Relaxed surfaces of Pd3As2 (Ibam)

Miller indices refer to the conventional cell with roughly a = 6.4 Å, b = 10.4 Å, c = 5.2 Å. A slab's termination, or an adsorbate's site, needn't be the most stable one. Unless it was free, the lattice is the bulk crystal's, which may come from another functional.

A (010) slab (8 As and 12 Pd atoms), relaxed in RPBE:
20
Lattice="5.2259 0 0 0 6.4165 0 0 0 22.6018" pbc="T T F"
As 0 1.603 7.236
As 2.613 4.813 7.236
Pd 2.613 2.392 7.509
Pd 0 4.024 7.509
Pd 1.306 0 8.676
Pd 3.919 0 8.676
Pd 0 2.378 9.863
Pd 2.613 4.038 9.863
As 2.613 1.558 10.245
As 0 4.859 10.245
As 0 1.651 12.357
As 2.613 4.766 12.357
Pd 2.613 0.83 12.739
Pd 0 5.587 12.739
Pd 1.306 3.208 13.926
Pd 3.919 3.208 13.926
Pd 0 0.816 15.093
Pd 2.613 5.6 15.093
As 2.613 1.605 15.366
As 0 4.811 15.366

A (010) slab with O added as an adsorbate (8 As, 1 O and 12 Pd atoms), relaxed in RPBE with the first 10 atoms held:
21
Lattice="5.2259 0 0 0 6.4165 0 0 0 22.6018" pbc="T T F"
As 0 1.603 5.986
As 2.613 4.813 5.986
Pd 2.613 2.392 6.259
Pd 0 4.024 6.259
Pd 1.306 0 7.426
Pd 3.919 0 7.426
Pd 0 2.378 8.613
Pd 2.613 4.038 8.613
As 2.613 1.558 8.995
As 0 4.859 8.995
As 5.219 1.68 11.122
As 2.61 4.772 11.169
Pd 0.008 5.62 11.423
Pd 2.612 0.839 11.464
Pd 1.292 3.212 12.722
Pd 3.923 3.218 12.725
Pd 5.219 0.754 13.801
Pd 2.599 5.571 13.782
As 2.609 1.572 14.087
As 5.216 4.753 14.352
O 0.003 4.319 15.956

A (010) slab with O added as an adsorbate (8 As, 1 O and 12 Pd atoms), relaxed in RPBE with the first 10 atoms held:
21
Lattice="5.2259 0 0 0 6.4165 0 0 0 22.6018" pbc="T T F"
As 0 1.603 5.986
As 2.613 4.813 5.986
Pd 2.613 2.392 6.259
Pd 0 4.024 6.259
Pd 1.306 0 7.426
Pd 3.919 0 7.426
Pd 0 2.378 8.613
Pd 2.613 4.038 8.613
As 2.613 1.558 8.995
As 0 4.859 8.995
As 2.717 4.825 11.107
As 5.15 1.667 11.164
Pd 2.55 0.85 11.471
Pd 5.169 5.606 11.486
Pd 1.347 3.287 12.459
Pd 3.936 3.079 12.918
Pd 0.477 0.903 13.743
Pd 2.744 5.511 13.751
As 0.127 4.849 13.992
As 2.452 2.056 14.684
O 3.518 0.703 15.018

A (010) slab with OH added as an adsorbate (8 As, 1 H, 1 O and 12 Pd atoms), relaxed in RPBE with the first 10 atoms held:
22
Lattice="5.2259 0 0 0 6.4165 0 0 0 22.6018" pbc="T T F"
As 0 1.603 5.986
As 2.613 4.813 5.986
Pd 2.613 2.392 6.259
Pd 0 4.024 6.259
Pd 1.306 0 7.426
Pd 3.919 0 7.426
Pd 0 2.378 8.613
Pd 2.613 4.038 8.613
As 2.613 1.558 8.995
As 0 4.859 8.995
As 5.168 1.697 11.111
As 2.569 4.771 11.151
Pd 0.04 5.64 11.419
Pd 2.665 0.846 11.479
Pd 1.262 3.136 12.72
Pd 3.885 3.272 12.756
Pd 5.088 0.749 13.844
Pd 2.434 5.593 13.815
As 2.592 1.577 14.158
As 5.222 4.761 14.256
O 5.204 4.319 16.047
H 4.546 3.613 16.185
